Relaxed structures: Fm-3m Al(100) on Fd-3m Si(100)

9 cells of Al(100) on 5 of Si(100), with [01-1] along [01-3]; the film is strained by +1.8% and +1.8% in the plane and −1.7% along its normal. The learned potential PET-MAD placed the film on the substrate, for up to three pairs of terminations. DFT then relaxed up to 6 Å on each side of the interface, with the rest of the substrate held and the rest of the film rigid, and the same atoms of each slab alone.

The interface (Al54H10Si85), relaxed in r2SCAN+rVV10:
149
Lattice="3.8403 7.6806 0 -7.6806 3.8403 0 0 0 48" pbc="T T F"
H -1.918 1.659 6.565
H -5.758 5.5 6.565
H -1.918 5.5 6.565
H 1.923 5.5 6.565
H -1.918 9.34 6.565
H -5.766 3.691 7.715
H -1.926 3.691 7.715
H -5.766 7.531 7.715
H -1.926 7.531 7.715
H 1.915 7.531 7.715
Si -1.92 2.223 7.939
Si -5.761 6.063 7.939
Si -1.92 6.063 7.939
Si 1.92 6.063 7.939
Si -1.92 9.904 7.939
Si -0.001 1.895 9.23
Si -3.842 5.736 9.23
Si -0.001 5.736 9.23
Si -3.842 9.576 9.23
Si -0.001 9.576 9.23
Si -3.84 3.818 10.586
Si 0 3.818 10.586
Si -3.84 7.658 10.586
Si 0 7.658 10.586
Si -3.84 11.498 10.586
Si -5.761 3.842 11.942
Si -1.921 3.842 11.942
Si 1.92 3.842 11.942
Si -1.921 7.683 11.942
Si 1.92 7.683 11.942
Si -1.92 1.92 13.297
Si -5.76 5.76 13.297
Si -1.92 5.76 13.297
Si 1.92 5.76 13.297
Si -1.92 9.601 13.297
Si -3.84 1.92 14.655
Si 0 1.92 14.655
Si -3.84 5.76 14.655
Si 0 5.76 14.655
Si -3.84 9.601 14.655
Si 0 0 16.012
Si -3.84 3.84 16.012
Si 0 3.84 16.012
Si -3.84 7.681 16.012
Si 0 7.681 16.012
Si -5.76 3.84 17.37
Si -1.92 3.84 17.37
Si 1.92 3.84 17.37
Si -1.92 7.681 17.37
Si 1.92 7.681 17.37
Si -1.92 1.92 18.728
Si -5.76 5.76 18.728
Si -1.92 5.76 18.728
Si 1.92 5.76 18.728
Si -1.92 9.601 18.728
Si -3.84 1.92 20.086
Si 0 1.92 20.086
Si -3.84 5.76 20.086
Si 0 5.76 20.086
Si -3.84 9.601 20.086
Si 0 0 21.443
Si -3.84 3.84 21.443
Si 0 3.84 21.443
Si -3.84 7.681 21.443
Si 0 7.681 21.443
Si -5.76 3.84 22.801
Si -1.92 3.84 22.801
Si 1.92 3.84 22.801
Si -1.92 7.681 22.801
Si 1.92 7.681 22.801
Si -1.92 1.92 24.159
Si -5.76 5.76 24.159
Si -1.92 5.76 24.159
Si 1.92 5.76 24.159
Si -1.92 9.601 24.159
Si -0.004 5.697 25.512
Si -3.838 5.816 25.504
Si -0.003 9.558 25.503
Si -3.838 9.666 25.512
Si -0.002 1.925 25.554
Si -3.847 3.849 26.774
Si -0.004 7.599 26.847
Si -3.846 7.771 26.858
Si 0.002 0.026 26.952
Si -0.007 3.822 26.96
Si -2.012 3.807 28.236
Si -5.683 3.897 28.233
Si -1.922 7.684 28.207
Si 1.874 7.644 28.263
Si -5.725 7.738 28.279
Si -1.253 9.62 29.425
Si -2.65 1.88 29.504
Si -5.05 5.811 29.528
Si -2.586 5.761 29.459
Si 1.865 5.783 29.783
Al -6.53 5.223 31.545
Al -0.035 5.211 31.484
Al -3.992 10.387 31.521
Al -1.327 2.683 31.555
Al -3.922 3.966 31.622
Al -5.167 7.747 31.588
Al 1.183 7.824 31.596
Al -2.6 6.498 31.802
Al -1.427 9.121 31.809
Al -0.758 0.792 33.503
Al -3.258 2.049 33.538
Al 0.59 3.301 33.489
Al -5.901 3.391 33.526
Al -1.95 4.547 33.524
Al -4.599 5.867 33.544
Al 1.828 5.869 33.523
Al -0.668 7.109 33.508
Al -3.353 8.498 33.522
Al -3.929 3.963 35.423
Al -0.091 5.226 35.45
Al -2.646 6.531 35.414
Al -5.23 7.8 35.447
Al 1.205 7.809 35.44
Al -1.372 9.081 35.413
Al -3.932 10.383 35.449
Al -1.348 2.676 35.467
Al -6.51 5.256 35.467
Al -0.731 0.765 37.46
Al -3.291 2.045 37.46
Al -5.851 3.325 37.46
Al 0.55 3.325 37.46
Al -2.011 4.605 37.46
Al -4.571 5.885 37.46
Al 1.83 5.885 37.46
Al -0.731 7.165 37.46
Al -3.291 8.445 37.46
Al -1.369 2.686 39.445
Al -3.93 3.966 39.445
Al -6.49 5.246 39.445
Al -0.089 5.246 39.445
Al -2.65 6.526 39.445
Al -5.21 7.806 39.445
Al 1.191 7.806 39.445
Al -1.37 9.086 39.445
Al -3.93 10.366 39.445
Al -0.729 0.763 41.447
Al -3.289 2.044 41.447
Al -5.85 3.324 41.447
Al 0.551 3.324 41.447
Al -2.009 4.604 41.447
Al -4.569 5.884 41.447
Al 1.831 5.884 41.447
Al -0.729 7.164 41.447
Al -3.289 8.444 41.447

The strained slab of Fm-3m Al(100) alone (Al54), relaxed in r2SCAN+rVV10:
54
Lattice="3.8403 7.6806 0 -7.6806 3.8403 0 0 0 23.04" pbc="T T F"
Al -1.379 2.701 6.614
Al -3.939 3.981 6.614
Al -6.499 5.261 6.614
Al -0.099 5.262 6.614
Al -2.659 6.542 6.614
Al -5.219 7.822 6.614
Al 1.181 7.822 6.614
Al -1.379 9.102 6.614
Al -3.939 10.382 6.614
Al -0.739 0.781 8.557
Al -3.299 2.061 8.557
Al -5.859 3.341 8.557
Al 0.541 3.341 8.557
Al -2.019 4.621 8.557
Al -4.579 5.901 8.557
Al 1.821 5.901 8.557
Al -0.739 7.181 8.557
Al -3.299 8.462 8.557
Al -1.379 2.701 10.465
Al -3.939 3.981 10.465
Al -6.5 5.261 10.465
Al -0.099 5.261 10.465
Al -2.659 6.542 10.465
Al -5.22 7.822 10.465
Al 1.181 7.822 10.465
Al -1.379 9.102 10.465
Al -3.94 10.382 10.465
Al -0.739 0.781 12.515
Al -3.3 2.061 12.515
Al -5.86 3.341 12.515
Al 0.541 3.341 12.515
Al -2.019 4.622 12.515
Al -4.58 5.902 12.515
Al 1.821 5.902 12.515
Al -0.739 7.182 12.515
Al -3.3 8.462 12.515
Al -1.378 2.702 14.5
Al -3.939 3.982 14.5
Al -6.499 5.262 14.5
Al -0.098 5.262 14.5
Al -2.659 6.542 14.5
Al -5.219 7.823 14.5
Al 1.182 7.822 14.5
Al -1.378 9.103 14.5
Al -3.939 10.383 14.5
Al -0.738 0.78 16.503
Al -3.298 2.06 16.503
Al -5.858 3.34 16.503
Al 0.542 3.34 16.503
Al -2.018 4.62 16.503
Al -4.578 5.901 16.503
Al 1.822 5.901 16.503
Al -0.738 7.181 16.503
Al -3.298 8.461 16.503
